Relaxed structures from a DFT study of atomic H adsorbed on GaN(0001), with three Cl for every four top Ga atoms

They can include metastable forms and reference structures, such as a clean host or a free molecule. Learned potentials proposed many of the starting structures, and made any amorphous part.

A slab (Cl9Ga48H10N48, net moment 1 μB), relaxed in r2SCAN+rVV10 with the first 57 atoms held:
115
Lattice="11.0056 0 0 -5.5028 9.5311 0 0 0 29" pbc="T T F"
H 1.829 0.009 5
H -0.906 1.589 5
H 1.829 3.167 5
H 7.332 3.187 5
H 4.597 4.766 5
H 7.332 6.345 5
H 1.829 6.364 5
H -0.906 7.943 5
H 1.829 9.522 5
N 7.339 0.003 6.02
N 4.586 1.589 5.954
N 10.085 1.589 6.02
N 1.836 3.18 6.02
N 7.339 3.174 6.02
N -0.917 4.766 5.954
N 4.582 4.766 6.02
N -3.667 6.357 6.02
N 1.836 6.351 6.02
N -0.921 7.943 6.02
N 4.586 7.943 5.954
N -3.667 9.528 6.02
Ga 3.708 0.068 6.603
Ga 0.917 1.589 6.639
Ga 6.341 1.589 6.603
Ga 3.708 3.109 6.603
Ga -1.795 3.245 6.603
Ga 0.838 4.766 6.603
Ga 6.42 4.766 6.639
Ga -1.795 6.286 6.603
Ga 3.708 6.422 6.603
Ga 0.917 7.943 6.639
Ga 6.341 7.943 6.603
Ga 3.708 9.463 6.603
N 3.668 0 8.56
N 9.171 0 8.56
N 0.917 1.589 8.56
N 6.42 1.589 8.56
N -1.834 3.177 8.56
N 3.668 3.177 8.56
N 0.917 4.766 8.56
N 6.42 4.766 8.56
N -1.834 6.354 8.56
N 3.668 6.354 8.56
N -4.586 7.943 8.56
N 0.917 7.943 8.56
Ga 1.834 0 9.198
Ga 7.337 0 9.198
Ga -0.917 1.589 9.198
Ga 4.586 1.589 9.198
Ga 1.834 3.177 9.198
Ga 7.337 3.177 9.198
Ga -0.917 4.766 9.198
Ga 4.586 4.766 9.198
Ga -3.668 6.354 9.198
Ga 1.834 6.354 9.198
Ga -0.917 7.943 9.198
Ga 4.586 7.943 9.198
N 7.303 0.004 11.135
N -0.907 1.583 11.144
N 1.796 3.182 11.131
N -0.917 4.758 11.137
N 4.591 4.766 11.136
N 1.871 6.354 11.14
N 7.296 6.352 11.131
N -0.913 7.921 11.135
N 4.595 7.956 11.138
N 1.876 0.006 11.151
N 4.574 1.603 11.163
N 7.356 3.174 11.158
Ga 9.146 0.003 11.74
Ga 3.63 3.196 11.743
Ga -1.875 6.332 11.735
Ga 0.929 1.572 11.796
Ga 6.4 1.607 11.828
Ga -1.81 3.17 11.821
Ga 6.415 4.747 11.809
Ga 0.913 4.793 11.787
Ga 3.711 6.364 11.808
Ga 0.922 7.919 11.767
Ga -4.576 7.97 11.792
Ga -1.786 9.521 11.836
N -1.942 6.269 13.646
N 9.127 -0.001 13.667
N 0.951 1.548 13.744
N 3.457 3.411 13.653
N 0.895 4.863 13.732
N 0.931 7.886 13.708
N -4.563 8.005 13.74
N 6.454 1.587 13.764
N -1.752 3.154 13.802
N 6.409 4.716 13.753
N 3.769 6.407 13.77
N -1.723 9.398 13.79
H 3.925 2.6 14.086
Ga -0.902 7.737 14.315
Ga 1.821 9.492 14.286
Ga 1.942 0.002 14.43
Ga 10.125 1.514 14.402
Ga 1.678 3.227 14.386
Ga 7.372 3.158 14.431
Ga -0.913 4.805 14.41
Ga 7.268 6.35 14.37
Ga 1.92 6.376 14.414
Ga 4.628 8.036 14.39
Ga 4.602 4.791 14.459
Ga 4.835 1.151 14.949
Cl -0.789 6.395 16.25
Cl 10.24 0.04 16.272
Cl 6.32 0.024 16.393
Cl 0.694 3.271 16.374
Cl 2.559 0.253 16.536
Cl 7.879 3.146 16.547
Cl 4.454 4.001 16.481
Cl 6.723 6.54 16.467
Cl 2.482 6.729 16.495

A slab (Cl9Ga48H10N48, net moment 1 μB), relaxed in r2SCAN+rVV10 with the first 57 atoms held:
115
Lattice="11.0056 0 0 -5.5028 9.5311 0 0 0 29" pbc="T T F"
H 1.829 0.009 5
H -0.906 1.589 5
H 1.829 3.167 5
H 7.332 3.187 5
H 4.597 4.766 5
H 7.332 6.345 5
H 1.829 6.364 5
H -0.906 7.943 5
H 1.829 9.522 5
N 7.339 0.003 6.02
N 4.586 1.589 5.954
N 10.085 1.589 6.02
N 1.836 3.18 6.02
N 7.339 3.174 6.02
N -0.917 4.766 5.954
N 4.582 4.766 6.02
N -3.667 6.357 6.02
N 1.836 6.351 6.02
N -0.921 7.943 6.02
N 4.586 7.943 5.954
N -3.667 9.528 6.02
Ga 3.708 0.068 6.603
Ga 0.917 1.589 6.639
Ga 6.341 1.589 6.603
Ga 3.708 3.109 6.603
Ga -1.795 3.245 6.603
Ga 0.838 4.766 6.603
Ga 6.42 4.766 6.639
Ga -1.795 6.286 6.603
Ga 3.708 6.422 6.603
Ga 0.917 7.943 6.639
Ga 6.341 7.943 6.603
Ga 3.708 9.463 6.603
N 3.668 0 8.56
N 9.171 0 8.56
N 0.917 1.589 8.56
N 6.42 1.589 8.56
N -1.834 3.177 8.56
N 3.668 3.177 8.56
N 0.917 4.766 8.56
N 6.42 4.766 8.56
N -1.834 6.354 8.56
N 3.668 6.354 8.56
N -4.586 7.943 8.56
N 0.917 7.943 8.56
Ga 1.834 0 9.198
Ga 7.337 0 9.198
Ga -0.917 1.589 9.198
Ga 4.586 1.589 9.198
Ga 1.834 3.177 9.198
Ga 7.337 3.177 9.198
Ga -0.917 4.766 9.198
Ga 4.586 4.766 9.198
Ga -3.668 6.354 9.198
Ga 1.834 6.354 9.198
Ga -0.917 7.943 9.198
Ga 4.586 7.943 9.198
N 1.841 0.016 11.131
N 7.327 0.018 11.133
N 4.573 1.576 11.149
N 7.318 6.344 11.123
N 1.857 6.362 11.123
N -0.921 7.924 11.134
N 4.567 7.953 11.134
N 10.088 1.588 11.16
N 1.831 3.173 11.151
N 7.36 3.2 11.159
N 4.597 4.735 11.159
N -0.913 4.77 11.153
Ga 0.923 7.945 11.74
Ga 9.156 0.002 11.802
Ga 0.915 1.581 11.815
Ga 6.411 1.62 11.768
Ga -1.809 3.183 11.832
Ga 3.659 3.152 11.824
Ga 0.934 4.785 11.763
Ga 6.428 4.777 11.84
Ga -1.872 6.347 11.78
Ga 3.698 6.343 11.775
Ga 6.414 7.951 11.782
Ga -1.839 9.505 11.789
N 6.39 1.659 13.694
N 0.97 4.83 13.698
N -1.921 6.346 13.716
N 3.725 6.328 13.704
N 0.931 7.95 13.664
N -1.848 9.435 13.742
N 9.101 0.016 13.761
N 0.91 1.575 13.756
N 3.643 3.107 13.805
N -1.762 3.208 13.825
N 6.432 4.79 13.801
Ga 7.241 0.044 14.335
Ga 1.883 6.416 14.346
Ga -0.878 7.863 14.331
Ga 4.569 1.492 14.428
Ga 1.795 3.194 14.422
Ga 7.363 3.191 14.432
Ga 4.586 4.72 14.415
Ga -0.844 4.844 14.369
Ga 1.86 0.083 14.536
Ga 10.095 1.566 14.469
Ga 4.424 7.963 14.521
Ga 7.338 6.309 14.62
N 6.32 8.004 14.936
H 6.341 7.992 15.967
Cl -0.271 6.479 16.15
Cl 5.887 0.207 16.202
Cl 2.925 7.49 16.264
Cl 2.799 0.915 16.405
Cl 1.005 3.604 16.432
Cl 10.26 0.813 16.525
Cl 7.64 2.901 16.547
Cl 4.483 4.483 16.558
Cl -3.351 6.117 16.778

A slab (Cl9Ga48H10N48, net moment 1 μB), relaxed in r2SCAN+rVV10 with the first 57 atoms held:
115
Lattice="11.0056 0 0 -5.5028 9.5311 0 0 0 29" pbc="T T F"
H 1.829 0.009 5
H -0.906 1.589 5
H 1.829 3.167 5
H 7.332 3.187 5
H 4.597 4.766 5
H 7.332 6.345 5
H 1.829 6.364 5
H -0.906 7.943 5
H 1.829 9.522 5
N 7.339 0.003 6.02
N 4.586 1.589 5.954
N 10.085 1.589 6.02
N 1.836 3.18 6.02
N 7.339 3.174 6.02
N -0.917 4.766 5.954
N 4.582 4.766 6.02
N -3.667 6.357 6.02
N 1.836 6.351 6.02
N -0.921 7.943 6.02
N 4.586 7.943 5.954
N -3.667 9.528 6.02
Ga 3.708 0.068 6.603
Ga 0.917 1.589 6.639
Ga 6.341 1.589 6.603
Ga 3.708 3.109 6.603
Ga -1.795 3.245 6.603
Ga 0.838 4.766 6.603
Ga 6.42 4.766 6.639
Ga -1.795 6.286 6.603
Ga 3.708 6.422 6.603
Ga 0.917 7.943 6.639
Ga 6.341 7.943 6.603
Ga 3.708 9.463 6.603
N 3.668 0 8.56
N 9.171 0 8.56
N 0.917 1.589 8.56
N 6.42 1.589 8.56
N -1.834 3.177 8.56
N 3.668 3.177 8.56
N 0.917 4.766 8.56
N 6.42 4.766 8.56
N -1.834 6.354 8.56
N 3.668 6.354 8.56
N -4.586 7.943 8.56
N 0.917 7.943 8.56
Ga 1.834 0 9.198
Ga 7.337 0 9.198
Ga -0.917 1.589 9.198
Ga 4.586 1.589 9.198
Ga 1.834 3.177 9.198
Ga 7.337 3.177 9.198
Ga -0.917 4.766 9.198
Ga 4.586 4.766 9.198
Ga -3.668 6.354 9.198
Ga 1.834 6.354 9.198
Ga -0.917 7.943 9.198
Ga 4.586 7.943 9.198
N 1.836 0.016 11.144
N 7.33 0 11.13
N 7.366 3.195 11.145
N 4.58 4.739 11.148
N -0.903 4.765 11.147
N 1.845 6.366 11.133
N 7.305 6.351 11.129
N -0.924 7.934 11.128
N 4.582 7.946 11.139
N 4.593 1.583 11.155
N 10.085 1.583 11.155
N 1.831 3.18 11.16
Ga -1.863 6.345 11.731
Ga 0.906 1.595 11.812
Ga 6.446 1.606 11.762
Ga -1.805 3.18 11.825
Ga 3.661 3.155 11.823
Ga 0.936 4.79 11.797
Ga 6.407 4.756 11.792
Ga 3.686 6.349 11.795
Ga 0.913 7.944 11.759
Ga 6.407 7.959 11.782
Ga -1.83 9.518 11.779
Ga 3.655 9.519 11.811
N 6.479 1.64 13.694
N 6.402 4.757 13.745
N -1.905 6.34 13.656
N 3.699 6.321 13.713
N 0.889 7.945 13.694
N -4.577 7.977 13.724
N -1.81 9.485 13.744
N 3.609 9.517 13.748
N 0.901 1.59 13.764
N 3.659 3.097 13.807
N -1.761 3.209 13.805
N 0.955 4.83 13.754
Ga 1.842 0.015 14.336
Ga 4.664 1.521 14.346
Ga 7.28 6.366 14.278
Ga -0.913 7.861 14.332
Ga 1.803 3.191 14.43
Ga 7.384 3.21 14.407
Ga 4.565 4.739 14.415
Ga -0.877 4.845 14.364
Ga 1.898 6.42 14.384
Ga 1.78 9.524 14.361
Ga 10.071 1.544 14.454
Ga 4.564 7.938 14.557
Cl 5.6 0.45 16.222
Cl -0.666 6.344 16.231
Cl 2.387 7.425 16.339
Cl 1.252 3.407 16.518
Cl 7.591 3.376 16.549
Cl 2.169 0.057 16.567
Cl 9.861 1.005 16.551
Cl 4.422 4.537 16.558
Cl 7.066 6.513 16.626
H -3.675 7.902 16.665

A slab (Cl9Ga48H10N48, net moment 1 μB), relaxed in r2SCAN+rVV10 with the first 57 atoms held:
115
Lattice="11.0056 0 0 -5.5028 9.5311 0 0 0 29" pbc="T T F"
H 1.829 0.009 5
H -0.906 1.589 5
H 1.829 3.167 5
H 7.332 3.187 5
H 4.597 4.766 5
H 7.332 6.345 5
H 1.829 6.364 5
H -0.906 7.943 5
H 1.829 9.522 5
N 7.339 0.003 6.02
N 4.586 1.589 5.954
N 10.085 1.589 6.02
N 1.836 3.18 6.02
N 7.339 3.174 6.02
N -0.917 4.766 5.954
N 4.582 4.766 6.02
N -3.667 6.357 6.02
N 1.836 6.351 6.02
N -0.921 7.943 6.02
N 4.586 7.943 5.954
N -3.667 9.528 6.02
Ga 3.708 0.068 6.603
Ga 0.917 1.589 6.639
Ga 6.341 1.589 6.603
Ga 3.708 3.109 6.603
Ga -1.795 3.245 6.603
Ga 0.838 4.766 6.603
Ga 6.42 4.766 6.639
Ga -1.795 6.286 6.603
Ga 3.708 6.422 6.603
Ga 0.917 7.943 6.639
Ga 6.341 7.943 6.603
Ga 3.708 9.463 6.603
N 3.668 0 8.56
N 9.171 0 8.56
N 0.917 1.589 8.56
N 6.42 1.589 8.56
N -1.834 3.177 8.56
N 3.668 3.177 8.56
N 0.917 4.766 8.56
N 6.42 4.766 8.56
N -1.834 6.354 8.56
N 3.668 6.354 8.56
N -4.586 7.943 8.56
N 0.917 7.943 8.56
Ga 1.834 0 9.198
Ga 7.337 0 9.198
Ga -0.917 1.589 9.198
Ga 4.586 1.589 9.198
Ga 1.834 3.177 9.198
Ga 7.337 3.177 9.198
Ga -0.917 4.766 9.198
Ga 4.586 4.766 9.198
Ga -3.668 6.354 9.198
Ga 1.834 6.354 9.198
Ga -0.917 7.943 9.198
Ga 4.586 7.943 9.198
N 1.848 0 11.147
N 7.315 0.005 11.124
N 4.593 1.582 11.136
N 10.096 1.572 11.145
N 7.384 3.207 11.142
N 4.598 4.729 11.143
N 1.843 6.351 11.146
N 7.289 6.373 11.134
N -0.914 7.933 11.121
N 4.574 7.939 11.137
N 1.825 3.186 11.159
N -0.916 4.781 11.167
Ga 6.44 1.629 11.747
Ga -1.879 6.368 11.731
Ga 0.924 1.582 11.794
Ga 3.666 3.147 11.798
Ga -1.784 3.176 11.842
Ga 0.91 4.784 11.843
Ga 6.429 4.764 11.81
Ga 3.693 6.325 11.768
Ga 0.913 7.938 11.768
Ga 6.392 7.974 11.811
Ga -1.812 9.518 11.787
Ga 3.638 9.518 11.764
N -2.059 6.553 13.642
N 0.935 1.573 13.733
N 6.469 1.675 13.662
N 3.739 6.28 13.698
N 0.905 7.93 13.704
N -1.778 9.494 13.728
N 3.562 9.472 13.704
N -1.722 3.089 13.791
N 3.696 3.078 13.77
N 1.001 4.783 13.802
N 6.442 4.762 13.759
N 6.32 8.048 13.778
H -1.671 5.687 14.037
Ga 7.242 0.031 14.33
Ga 1.904 6.397 14.345
Ga 1.882 0.025 14.42
Ga 10.101 1.44 14.366
Ga 4.673 1.513 14.379
Ga 1.879 3.136 14.37
Ga 7.439 3.211 14.408
Ga 4.611 4.688 14.411
Ga 7.17 6.429 14.427
Ga -0.902 7.908 14.411
Ga 4.478 7.933 14.409
Ga -0.621 4.364 14.971
Cl 5.932 0.547 16.23
Cl 2.828 7.39 16.236
Cl 10.185 0.609 16.408
Cl -0.67 7.003 16.41
Cl 2.553 0.522 16.45
Cl 7.821 3.344 16.546
Cl 0.984 3.454 16.473
Cl 4.391 4.232 16.524
Cl 6.76 6.717 16.529
